Relaxed structures: amorphous SiO2/HfO2 with an oxide layer of 75% P and 25% B

Each slab has the added oxide between SiO2 below and HfO2 above. Learned potentials melted, quenched and relaxed it. DFT then relaxed only its middle, for up to 12 steps.

A slab (B2Hf24O114P6Si24), relaxed in r2SCAN:
170
Lattice="10.5 0 0 0 10.5 0 0 0 30" pbc="T T F"
O 6.755 5.609 5.318
O 3.919 6.022 5.309
O 9.316 6.219 5.326
O 10.026 8.776 5.325
O 8.464 3.611 5.493
O 1.366 6.71 5.491
O 8.96 0.891 5.707
Si 8.218 5.173 5.892
Si 10.4 7.28 5.893
O 2.693 2.35 6.005
Si 5.292 5.45 5.992
O 5.055 3.831 6.059
O 0.951 0.298 6.173
Si 9.948 10.167 6.175
Si 2.692 6.386 6.343
Si 8.991 2.382 6.412
O 4.995 1.237 6.7
Si 4.161 2.634 6.677
O 0.071 2.704 6.684
Si 1.38 1.749 6.771
O 3.12 7.67 7.237
O 5.299 9.043 7.311
O 2.547 5.173 7.436
O 5.401 6.365 7.359
O 8.339 5.241 7.511
O 10.437 7.407 7.523
O 9.418 9.768 7.673
Si 5.199 0.071 7.826
O 8.08 2.36 7.766
Si 4.609 7.704 7.894
O 3.86 3.095 8.199
O 1.715 1.569 8.334
O 6.625 0.3 8.533
Si 9.597 8.398 8.523
O 3.906 0.121 8.804
Si 3.162 4.442 8.764
O 8.208 7.57 8.792
Si 7.508 1.545 9.038
Si 8.342 5.941 8.951
Si 2.713 0.989 9.454
O 4.512 7.701 9.527
O 4.375 5.155 9.563
O 7.154 5.285 9.813
O 8.765 1.074 9.937
O 1.974 4.346 9.863
O 9.68 5.715 9.879
O 10.327 8.686 9.928
O 6.514 2.348 10.047
O 1.77 0.108 10.414
O 3.321 2.087 10.456
Si 4.392 6.441 10.56
Si 2.135 4.851 11.414
Si 6.871 5.296 11.416
O 2.985 6.268 11.391
Si 8.894 0.84 11.535
Si 9.786 5.817 11.505
Si 10.1 8.776 11.541
O 5.684 6.409 11.555
Si 6.367 2.393 11.674
O 8.81 9.738 11.817
Si 1.26 0.419 11.917
O 10.389 1.327 11.973
O 6.291 3.948 12.044
O 0.617 5.021 11.981
Si 3.458 2.238 12.065
O 8.34 5.398 12.128
O 9.933 7.304 12.1
O 7.682 1.627 12.276
O 5.002 1.812 12.318
O 2.946 3.765 12.322
O 0.824 9.434 12.393
O 2.424 1.168 12.747
O 3.919 2.5 14.879
O 10.032 3.782 15.124
O 9.499 6.164 15.065
O 5.778 5.248 15.447
O 1.464 2.269 15.486
B 9.178 4.853 15.469
O 1.168 7.334 15.481
O 3.64 7.876 15.772
P 3.001 2.339 15.977
P 10.204 7.173 16.042
P 0.042 2.643 16.08
O 9.701 1.391 16.17
O 8.115 4.553 16.201
O 9.575 8.551 16.154
O 2.673 5.571 16.406
P 2.533 7.169 16.37
P 6.599 4.956 16.607
O 3.225 0.979 16.786
O 3.021 3.375 17.158
O 0.298 3.318 17.403
O 6.257 3.681 17.443
B 2.596 4.678 17.427
O 10.254 6.422 17.353
O 1.165 10.277 17.414
Hf 9.588 10.189 17.544
O 6.769 6.116 17.654
O 2.11 7.534 17.804
P 2.435 0.314 18.008
O 7.711 10.187 18.063
O 2.083 4.908 18.679
O 3.332 9.808 18.678
O 2.119 1.488 18.991
O 10.099 8.591 19.012
O 9.941 1.378 19.082
Hf 0.772 6.786 19.131
O 4.791 1.503 19.188
O 4.674 5.063 19.214
Hf 5.844 3.258 19.344
Hf 0.66 3.111 19.407
O 10.236 4.994 19.435
O 5.42 8.493 19.402
Hf 6.204 10.441 19.399
Hf 6.097 6.581 19.488
O 7.188 1.848 19.88
O 7.137 4.636 20.113
O 2.412 6.949 20.44
O 7.812 7.024 20.446
Hf 3.41 5.072 20.73
Hf 3.629 8.709 20.664
O 7.658 10.02 20.749
Hf 8.872 1.293 20.77
Hf 3.426 1.439 20.771
O 2.202 3.29 20.771
Hf 8.856 5.215 20.815
Hf 9.094 8.614 20.771
O 9.839 3.183 21.114
O 2.462 10.224 21.093
O 4.764 3.309 21.192
O 4.858 6.681 21.234
O 10.234 6.855 21.188
O 4.967 10.36 21.197
O 10.141 10.275 21.309
O 3.719 1.53 22.874
O 8.969 1.535 22.871
O 3.723 5.031 22.874
O 8.972 5.036 22.873
O 3.725 8.536 22.877
O 8.976 8.528 22.874
O 0.994 1.53 23.067
O 6.244 1.531 23.07
O 0.998 5.031 23.069
O 6.248 5.032 23.068
O 1.003 8.53 23.068
O 6.25 8.529 23.07
Hf 5.13 3.281 23.358
Hf 10.38 3.281 23.355
Hf 5.133 6.78 23.358
Hf 10.382 6.781 23.358
Hf 5.131 10.279 23.359
Hf 10.383 10.278 23.354
Hf 2.465 1.529 24.456
Hf 7.714 1.531 24.456
Hf 2.465 5.028 24.458
Hf 7.717 5.031 24.457
Hf 2.469 8.529 24.459
Hf 7.719 8.529 24.458
O 3.757 3.28 24.826
O 9.007 3.283 24.824
O 3.76 6.778 24.827
O 9.011 6.78 24.83
O 3.76 10.281 24.832
O 9.009 10.283 24.822
O 1.316 3.278 24.884
O 6.567 3.282 24.885
O 1.319 6.78 24.888
O 6.57 6.78 24.887
O 1.318 10.278 24.883
O 6.569 10.279 24.884

A slab (B2Hf24O114P6Si24), relaxed in r2SCAN:
170
Lattice="10.5 0 0 0 10.5 0 0 0 30" pbc="T T F"
O 9.346 1.275 5.343
O 10.116 6.56 5.329
O 10.09 9.16 5.259
O 9.196 4.045 5.475
O 2.081 8.043 5.569
Si 0.441 7.893 5.84
O 7.469 5.895 6.009
Si 9.2 10.285 6.035
Si 9.087 5.543 6.12
O 7.614 9.796 6.131
O 4.703 9.292 6.159
O 5.853 1.203 6.325
Si 9.341 2.633 6.264
O 4.55 5.86 6.316
Si 3.198 8.731 6.641
Si 6.062 10.117 6.671
O 5.995 3.833 6.786
Si 6.083 5.442 6.782
O 8.076 2.392 7.244
O 0.166 2.857 7.166
O 2.293 9.936 7.235
Si 6.465 2.39 7.268
O 10.027 10.475 7.44
Si 3.392 6.002 7.517
O 0.282 7.858 7.482
O 1.754 5.787 7.583
O 9.614 5.577 7.697
O 3.493 7.612 7.794
Si 1.002 10.329 8.135
O 6.267 6.156 8.226
Si 0.398 6.431 8.293
O 6.15 9.936 8.287
O 3.85 4.76 8.487
O 1.461 1.271 8.716
Si 0.568 2.601 8.708
O 6.029 2.026 8.786
O 1.443 3.795 9.269
O 9.653 2.41 9.44
Si 6.259 0.562 9.467
O 0.958 9.53 9.56
Si 2.964 4.076 9.729
Si 6.754 6.198 9.794
O 0.356 6.652 9.861
O 7.782 0.454 10.041
O 8.216 6.916 9.956
O 3.648 2.709 10.22
O 5.034 0.434 10.522
Si 8.952 1.466 10.551
O 6.932 4.739 10.56
O 5.663 7.117 10.611
Si 9.536 6.447 10.779
O 2.662 5.076 10.975
Si 1.045 10.308 10.991
Si 3.861 1.38 11.144
O 9.466 4.878 11.113
O 10.236 0.733 11.205
O 2.467 0.539 11.274
O 8.175 2.514 11.482
Si 8.107 4.111 11.571
O 0.847 9.118 12.096
Si 5.419 7.086 12.215
O 9.711 7.276 12.153
O 4.39 1.899 12.58
Si 2.86 5.318 12.551
O 4.177 6.177 12.616
O 6.696 6.413 12.876
P 10.102 8.602 12.894
O 5.04 8.465 12.989
O 8.002 4.356 13.16
O 8.999 9.5 13.164
O 1.731 6.266 13.301
O 2.992 3.947 13.373
Si 4.32 3.058 13.694
O 5.565 4.064 13.73
Si 6.783 5.121 13.879
O 2.742 8.526 13.969
O 0.321 8.053 14.223
P 1.732 7.396 14.393
P 4.351 8.561 14.414
O 4.772 9.883 14.962
O 4.246 2.375 15.153
O 6.97 5.705 15.328
O 4.392 7.37 15.343
O 7.013 8.118 15.343
B 7.598 6.946 15.618
O 1.897 6.918 15.784
O 6.413 1.301 15.974
O 8.821 6.84 16.22
O 1.89 1.426 16.41
P 5.125 1.978 16.366
Hf 6.667 9.739 16.519
O 8.99 4.537 17.01
O 8.527 9.541 17.022
O 4.3 0.865 17.118
B 9.131 5.89 17.146
O 2.465 9.509 17.075
P 2.691 0.544 17.236
O 5.289 3.193 17.25
Hf 3.394 7.593 17.378
O 5.242 8.62 17.532
O 9.409 6.292 18.448
O 4.192 6.177 18.599
O 1.675 7.195 18.581
O 6.779 10.473 18.577
O 2.771 3.964 18.718
O 2.618 0.66 18.794
O 0.006 0.142 18.882
Hf 4.899 4.249 19.004
Hf 8.749 4.277 18.972
Hf 8.661 9.621 18.973
O 6.829 4.935 19.067
O 0.372 4.489 19.269
O 3.522 8.651 19.335
Hf 1.462 9.196 19.413
Hf 5.547 9.192 19.505
O 7.345 8.082 19.582
O 9.065 2.546 19.754
P 1.718 4.003 19.777
O 10.082 8.371 19.808
O 4.655 2.696 20.124
Hf 0.165 6.567 20.174
Hf 10.278 1.253 20.542
O 1.601 2.674 20.538
Hf 3.481 6.904 20.544
Hf 3.457 1.28 20.595
Hf 6.835 6.409 20.556
O 2.002 5.161 20.825
O 8.76 5.516 20.831
O 8.799 0.007 20.932
O 5.052 5.259 20.903
O 5.273 7.74 20.934
O 4.915 10.498 20.902
O 1.657 0.037 21.007
O 1.697 7.769 20.999
O 3.443 1.195 22.635
O 6.943 1.2 22.632
O 10.431 1.2 22.63
O 3.442 6.445 22.629
O 10.426 6.448 22.628
O 6.931 6.45 22.63
O 3.435 3.919 22.819
O 6.932 3.923 22.823
O 10.432 3.924 22.821
O 3.44 9.172 22.822
O 6.938 9.173 22.828
O 10.437 9.175 22.817
Hf 1.683 5.038 23.108
Hf 5.184 5.042 23.113
Hf 8.681 5.043 23.111
Hf 1.688 10.291 23.114
Hf 5.191 10.29 23.116
Hf 8.688 10.295 23.114
Hf 3.436 2.457 24.214
Hf 6.935 2.457 24.214
Hf 10.432 2.458 24.212
Hf 3.437 7.704 24.211
Hf 6.937 7.705 24.215
Hf 10.434 7.708 24.207
O 1.685 1.166 24.581
O 5.191 1.167 24.585
O 8.688 1.167 24.588
O 1.684 3.607 24.639
O 5.181 3.608 24.643
O 8.683 3.609 24.641
O 1.684 6.415 24.573
O 5.186 6.415 24.587
O 8.681 6.416 24.583
O 1.685 8.855 24.639
O 5.185 8.857 24.644
O 8.691 8.858 24.641

A slab (B2Hf24O114P6Si24), relaxed in r2SCAN:
170
Lattice="10.5 0 0 0 10.5 0 0 0 30" pbc="T T F"
O 8.869 8.301 5.404
O 10.175 5.834 5.526
O 0.759 0.532 5.662
O 0.396 3.266 5.707
O 6.502 7.397 5.652
O 6.655 10.052 5.654
O 6.299 2.237 5.791
O 8.28 4 5.806
O 0.887 8.255 5.966
Si 7.415 8.677 6.049
Si 10.03 7.358 6.092
Si 9.808 4.388 6.2
O 5.803 4.938 6.204
Si 6.811 3.659 6.397
Si 0.844 1.93 6.512
Si 6.358 0.833 6.636
Si 0.954 9.727 6.647
Si 6.037 6.415 6.847
O 2.39 1.992 7.075
O 2.43 9.941 7.316
O 4.859 0.7 7.352
O 7.738 0.859 7.534
O 4.779 7.23 7.489
O 10.222 1.77 7.712
O 9.678 7.114 7.655
O 7.6 8.695 7.691
O 10.159 9.803 7.669
Si 3.263 0.778 7.786
O 9.866 4.404 7.815
O 6.827 3.411 7.994
O 7.197 6.24 8.005
Si 9.21 0.554 8.181
Si 8.287 7.394 8.424
O 2.878 5.903 8.556
O 4.265 3.652 8.813
Si 3.914 7.117 8.832
O 1.61 3.707 9.118
O 2.963 8.396 9.169
Si 5.846 3.443 9.264
Si 0.045 4.142 9.293
O 3.189 0.657 9.376
Si 2.988 4.473 9.391
O 8.707 0.469 9.69
O 6.128 1.963 9.889
O 0.104 5.662 9.933
O 5.125 7.482 10.016
O 6.216 4.77 10.127
O 8.029 7.026 10.052
Si 2.938 9.723 10.115
O 9.93 2.927 10.226
Si 7.253 0.893 10.408
O 6.548 9.927 10.436
Si 7.295 5.744 10.857
Si 5.459 8.839 10.93
O 1.589 9.855 10.898
O 3.254 4.718 10.991
O 10.234 8.158 11.095
Si 0.376 6.641 11.215
O 4.094 9.608 11.21
O 8.411 4.748 11.421
O 1.972 6.865 11.508
Si 9.512 2.042 11.597
O 7.911 1.685 11.651
O 10.208 0.58 11.838
Si 0.311 9.57 11.779
Si 2.941 5.766 12.2
O 6.62 6.159 12.303
O 5.947 8.442 12.434
O 0.018 5.697 12.469
O 4.247 6.621 12.63
O 9.819 3.091 12.803
Si 9.333 4.64 12.766
P 5.655 7.069 13.105
O 0.587 9.028 13.317
O 2.395 5.007 13.528
O 9.16 7.475 13.787
O 8.62 5.154 14.103
O 9.031 9.959 14.103
P 9.942 8.714 14.349
O 5.804 7.127 14.562
B 8.707 6.41 14.665
O 7.54 1.115 14.909
O 4.69 1.433 15.024
B 8.261 0.01 15.124
O 3.803 3.863 15.132
P 2.651 5.012 15.112
O 3.311 6.345 15.392
O 10.375 8.518 15.741
P 4.109 2.518 15.903
O 8.399 6.683 15.897
O 1.505 4.641 15.952
O 8.069 9.856 16.308
Hf 6.214 0.669 16.361
O 2.362 10.028 16.424
O 2.734 2.062 16.463
O 5.398 9.396 16.617
Hf 4.55 7.394 16.685
O 5.225 2.806 16.915
P 2.379 0.664 17.341
O 5.702 6.054 17.337
Hf 8.724 8.069 17.324
O 1.109 1.114 18.063
O 6.647 0.85 18.29
O 3.321 5.85 18.315
O 3.608 0.651 18.36
O 8.225 6.236 18.427
O 10.291 8.204 18.396
O 3.953 8.292 18.353
O 3.377 3.42 18.637
Hf 5.107 4.526 18.61
O 10.053 4.469 18.552
O 7.142 8.552 18.561
O 7.413 3.914 18.664
Hf 1.723 4.561 18.886
Hf 5.412 9.595 18.929
P 8.634 4.84 19.016
Hf 0.17 1.486 19.997
Hf 6.99 1.94 19.999
Hf 3.428 1.884 20.098
O 8.91 2.374 20.074
O 5.32 2.989 20.06
Hf 3.5 7.122 20.063
Hf 7.112 7.101 20.114
O 1.591 2.973 20.154
O 5.414 5.644 20.269
Hf 0.007 8.533 20.332
O 1.985 8.221 20.402
O 5.377 8.225 20.417
O 9.562 10.346 20.365
O 5.38 0.444 20.482
O 8.57 5.193 20.505
O 2.044 5.552 20.496
O 1.951 0.47 20.577
O 8.752 7.862 20.738
O 0.153 1.487 22.158
O 3.657 1.482 22.157
O 7.162 1.486 22.162
O 0.157 6.737 22.17
O 3.659 6.732 22.167
O 7.165 6.735 22.166
O 0.16 4.21 22.366
O 3.657 4.206 22.356
O 7.162 4.209 22.361
O 0.161 9.457 22.358
O 3.662 9.455 22.352
O 7.165 9.457 22.355
Hf 1.912 0.072 22.637
Hf 5.413 0.073 22.641
Hf 8.912 0.076 22.644
Hf 5.41 5.323 22.647
Hf 1.91 5.324 22.653
Hf 8.911 5.326 22.654
Hf 0.159 2.734 23.748
Hf 3.658 2.735 23.743
Hf 7.159 2.737 23.748
Hf 3.663 7.989 23.747
Hf 7.164 7.989 23.748
Hf 0.162 7.991 23.753
O 1.907 1.441 24.109
O 5.409 1.442 24.114
O 8.909 1.444 24.118
O 1.912 6.695 24.124
O 5.415 6.693 24.118
O 8.911 6.696 24.128
O 1.911 3.883 24.18
O 5.406 3.883 24.171
O 8.909 3.885 24.18
O 1.915 9.138 24.171
O 5.413 9.135 24.169
O 8.913 9.14 24.176

A slab (B2Hf24O114P6Si24), relaxed in r2SCAN:
170
Lattice="10.5 0 0 0 10.5 0 0 0 30" pbc="T T F"
O 4.819 0.511 5.391
O 5.513 8.206 5.543
O 2.461 5.691 5.555
O 10.147 10.12 5.631
O 2.208 0.648 5.719
O 3.628 3.132 5.745
O 5.112 5.533 5.732
O 7.657 6.452 5.696
O 1.726 8.403 5.658
O 7.354 10.024 5.659
O 10.402 6.494 5.925
Si 5.764 9.775 5.986
Si 3.611 1.467 6.068
Si 6.106 6.777 6.135
Si 1.202 9.896 6.138
Si 3.704 4.766 6.157
Si 1.471 6.856 6.192
Si 8.765 9.824 6.476
Si 8.962 6.721 6.667
O 8.879 8.307 7.072
O 5.441 9.821 7.593
O 8.666 0.412 7.665
O 3.866 1.414 7.668
O 6.324 6.992 7.74
O 1.096 9.805 7.742
O 8.414 3.063 7.813
O 3.632 4.993 7.778
O 1.766 6.825 7.801
O 8.94 5.704 7.946
Si 5.03 0.634 8.485
O 6.371 1.542 8.535
Si 7.987 1.631 8.462
Si 3.048 6.274 8.623
Si 8.961 4.293 8.743
O 4.09 7.516 8.821
O 1.031 1.542 9.017
O 0.04 3.918 9.104
Si 5.65 7.31 9.159
Si 0.921 10.446 9.179
Si 1.122 2.918 9.843
O 4.444 0.196 9.881
O 2.716 3.237 9.932
O 7.87 4.336 9.916
O 8.406 1.575 10.026
O 6.29 8.538 9.978
O 10.077 10.155 10.01
O 5.788 5.988 10.054
O 2.708 5.984 10.213
O 1.962 9.718 10.152
O 5.36 3.623 10.845
Si 6.548 4.76 10.758
Si 8.997 0.394 10.934
Si 3.81 3.224 11.191
O 0.681 2.672 11.431
O 8.142 9.678 11.424
Si 4.34 0.202 11.495
Si 6.708 9.002 11.481
O 3.829 1.712 11.803
Si 2.565 5.788 11.842
Si 1.795 9.537 11.752
O 5.785 10.218 11.996
O 7.204 5.242 12.132
O 0.968 5.966 12.104
O 9.33 6.99 12.091
O 3.356 9.57 12.139
O 3.12 4.301 12.186
B 0.183 7.09 12.152
O 0.83 8.338 12.173
O 9.467 1.156 12.318
O 1.28 0.442 12.461
O 6.802 7.754 12.462
P 0.388 1.698 12.621
Si 7.886 6.573 12.786
O 3.346 6.736 12.929
O 0.525 2.338 13.945
O 4.785 2.881 13.964
O 4.577 0.308 14.239
O 8.096 6.359 14.319
Si 4.193 6.752 14.331
O 5.333 5.647 14.358
O 7.69 3.657 14.502
O 4.719 8.318 14.455
P 4.326 1.745 14.848
O 0.126 6.306 15.093
O 2.876 1.776 15.231
Hf 5.982 4.027 15.324
P 5.044 9.596 15.256
Hf 8.882 4.879 15.459
O 6.46 9.873 15.612
O 3.311 6.527 15.728
O 5.269 1.936 16.071
O 0.081 8.642 16.128
Hf 1.202 2.517 16.191
O 10.154 3.597 16.314
O 2.259 4.36 16.341
P 10.406 7.067 16.366
O 4.179 9.791 16.487
O 0.319 0.598 16.651
P 3.311 5.35 16.794
O 7.407 4.634 16.87
O 4.681 4.692 16.853
O 9 6.651 16.878
P 0.335 9.728 17.307
O 0.927 6.727 17.434
Hf 5.668 0.495 17.622
O 7.579 1.025 17.915
O 1.689 9.451 17.946
O 1.783 2.466 18.172
O 3.119 5.934 18.236
O 6.397 9.196 18.317
O 9.702 9.421 18.28
O 6.169 6.683 18.477
Hf 7.977 5.562 18.634
O 5.411 2.337 18.67
O 4.082 0.344 18.988
O 9.027 3.648 19.015
B 6.028 8.052 19.094
Hf 0.98 6.125 19.346
Hf 7.382 2.43 19.376
O 9.6 6.354 19.396
Hf 3.431 2.281 19.5
Hf 8.088 9.873 19.487
Hf 0.169 2.467 19.577
O 4.569 8.022 19.607
Hf 2.923 9.373 19.593
Hf 4.785 5.798 19.744
O 9.29 1.107 19.816
O 3.928 4.12 19.922
O 6.653 4.53 19.942
O 1.753 0.92 20.129
O 1.146 4.237 20.094
O 1.669 7.811 20.112
O 7.053 8.053 20.134
O 6.732 0.691 20.214
O 2.933 2.565 21.706
O 8.186 2.565 21.724
O 2.929 6.063 21.706
O 8.181 6.069 21.724
O 2.935 9.578 21.707
O 8.19 9.575 21.725
O 0.404 2.565 21.911
O 5.66 2.567 21.916
O 0.401 6.064 21.907
O 5.656 6.069 21.91
O 0.407 9.567 21.912
O 5.661 9.57 21.916
Hf 1.521 0.817 22.193
Hf 6.775 0.818 22.21
Hf 1.517 4.315 22.19
Hf 6.771 4.317 22.206
Hf 1.516 7.816 22.189
Hf 6.771 7.818 22.207
Hf 4.181 2.566 23.297
Hf 9.438 2.562 23.307
Hf 4.179 6.066 23.295
Hf 9.435 6.063 23.306
Hf 4.183 9.57 23.295
Hf 9.44 9.565 23.307
O 0.087 0.814 23.727
O 2.89 0.822 23.668
O 5.33 0.817 23.729
O 8.144 0.817 23.686
O 0.083 4.314 23.725
O 2.886 4.318 23.663
O 5.326 4.32 23.724
O 8.14 4.316 23.68
O 0.083 7.811 23.722
O 2.887 7.819 23.658
O 5.326 7.817 23.726
O 8.141 7.817 23.68

A slab (B2Hf24O114P6Si24), relaxed in r2SCAN:
170
Lattice="10.5 0 0 0 10.5 0 0 0 30" pbc="T T F"
O 3.666 2.724 5.336
O 3.032 5.545 5.259
O 1.016 7.548 5.293
O 10.329 9.98 5.484
O 8.821 7.913 5.56
O 4.324 0.111 5.72
O 6.169 8.656 5.684
O 1.853 0.997 5.867
O 6.963 6.157 5.924
Si 2.386 6.914 5.941
O 3.54 8.05 5.921
O 9.912 2.078 5.98
Si 3.625 4.202 6.025
Si 10.304 8.427 5.962
Si 3.38 1.358 6.187
Si 7.364 7.682 6.227
Si 0.332 0.782 6.303
Si 4.714 9.126 6.265
O 7.902 3.769 6.412
O 5.187 4.408 6.393
O 10.488 4.592 6.704
Si 9.413 3.357 6.848
Si 6.7 4.818 6.77
O 2.556 3.998 7.249
O 1.871 6.428 7.425
O 10.494 8.426 7.592
Si 1.29 4.928 7.66
O 3.558 1.579 7.794
O 7.48 7.823 7.827
O 0.295 0.471 7.906
O 4.841 9.188 7.866
O 9.469 2.91 8.408
O 6.757 5.049 8.381
Si 10.331 9.633 8.682
O 4.723 3.605 9.008
Si 4.196 2.084 9.153
O 0.873 4.586 9.179
O 8.802 9.563 9.247
Si 7.613 8.444 9.315
Si 4.896 9.785 9.392
O 5.24 0.893 9.513
Si 5.812 4.643 9.644
Si 10.294 3.476 9.651
O 6.246 9.063 9.938
O 0.869 9.405 9.892
O 3.04 2.226 10.208
O 3.503 9.528 10.202
O 7.936 7.208 10.329
O 0.405 2.246 10.441
O 4.936 5.799 10.354
O 9.242 4.23 10.591
O 6.827 4.099 10.891
Si 2.037 9.64 10.985
Si 1.815 2.08 11.202
O 1.841 0.577 11.719
P 8.186 4.196 11.699
Si 7.686 6.974 11.91
Si 4.759 6.077 11.977
O 1.958 3.286 12.242
O 1.849 8.65 12.235
O 8.436 5.582 12.336
O 3.917 7.367 12.33
O 6.229 6.582 12.409
O 4.266 4.666 12.64
O 8.316 8.268 12.631
O 8.333 3.141 12.735
Si 3.179 3.613 13.265
Si 3.066 8.36 13.282
O 1.525 6.254 13.418
O 3.696 9.909 13.496
O 3.806 2.149 13.584
O 7.096 9.988 13.868
P 8.186 8.797 14.113
O 10.487 4.406 14.152
Si 3.78 0.741 14.409
P 1.249 5.266 14.474
O 2.475 4.216 14.586
O 9.428 9.292 14.677
Hf 9.335 2.9 14.805
O 7.314 7.73 14.813
O 3.196 7.808 14.788
O 7.643 1.671 14.982
P 6.789 0.441 15.106
O 5.293 0.779 15.061
O 0.38 1.81 15.139
O 2.697 0.751 15.621
B 7.638 6.747 15.799
O 1.147 5.73 15.936
O 8.921 6.399 15.926
B 2.841 8.037 16.073
O 1.537 8.521 16.245
O 7.031 10.083 16.319
Si 1.311 1.286 16.352
O 6.593 6.237 16.481
O 9.283 3.635 16.569
O 0.353 0.01 16.931
O 3.631 7.902 17.129
Hf 10.063 5.306 17.172
P 0.829 9.146 17.456
O 1.586 2.205 17.63
O 6.718 1.622 17.917
O 10.294 8.161 17.948
O 7.321 8.139 18.281
Hf 6.821 10.052 18.334
O 6.639 4.1 18.525
Hf 6.576 6.201 18.466
O 8.768 5.844 18.635
O 1.801 9.51 18.622
O 0.842 4.734 18.772
P 6.694 2.671 19.036
O 4.869 9.926 18.957
Hf 3.695 8.149 19.106
O 8.713 10.101 19.073
O 4.898 6.693 19.276
Hf 1.431 2.881 19.588
Hf 8.987 7.941 19.636
O 8.07 2.449 19.779
O 5.46 2.318 19.895
O 2.203 7.25 19.961
O 2.795 1.34 20.206
O 0.189 1.376 20.26
O 7.474 6.844 20.41
O 6.757 0 20.62
Hf 4.723 0.592 20.619
Hf 8.491 5.026 20.647
Hf 1.311 5.674 20.595
Hf 1.489 10.308 20.575
Hf 8.748 0.726 20.675
O 2.577 4.034 20.74
O 10.06 6.663 20.755
O 10.289 4.001 21.049
O 3.326 9.44 21.011
O 10.131 9.414 21.015
O 6.879 4.164 21.201
O 1.48 0.098 22.696
O 4.988 0.1 22.691
O 8.491 0.094 22.7
O 1.477 5.346 22.697
O 4.986 5.345 22.693
O 8.482 5.344 22.696
O 1.481 2.821 22.885
O 4.984 2.824 22.886
O 8.482 2.817 22.886
O 1.485 8.073 22.888
O 4.989 8.075 22.876
O 8.491 8.07 22.888
Hf 3.232 3.941 23.178
Hf 6.735 3.941 23.18
Hf 10.23 3.94 23.178
Hf 3.238 9.193 23.174
Hf 6.742 9.193 23.175
Hf 10.238 9.193 23.186
Hf 1.483 1.357 24.277
Hf 4.985 1.358 24.275
Hf 8.483 1.356 24.281
Hf 1.482 6.607 24.277
Hf 4.985 6.61 24.27
Hf 8.484 6.605 24.278
O 3.24 0.069 24.642
O 6.736 0.069 24.644
O 3.233 5.321 24.642
O 6.735 5.319 24.648
O 10.232 5.316 24.648
O 10.238 0.068 24.657
O 3.232 2.509 24.705
O 6.733 2.51 24.709
O 10.232 2.508 24.706
O 3.238 7.76 24.699
O 6.733 7.76 24.7
O 10.235 7.758 24.713
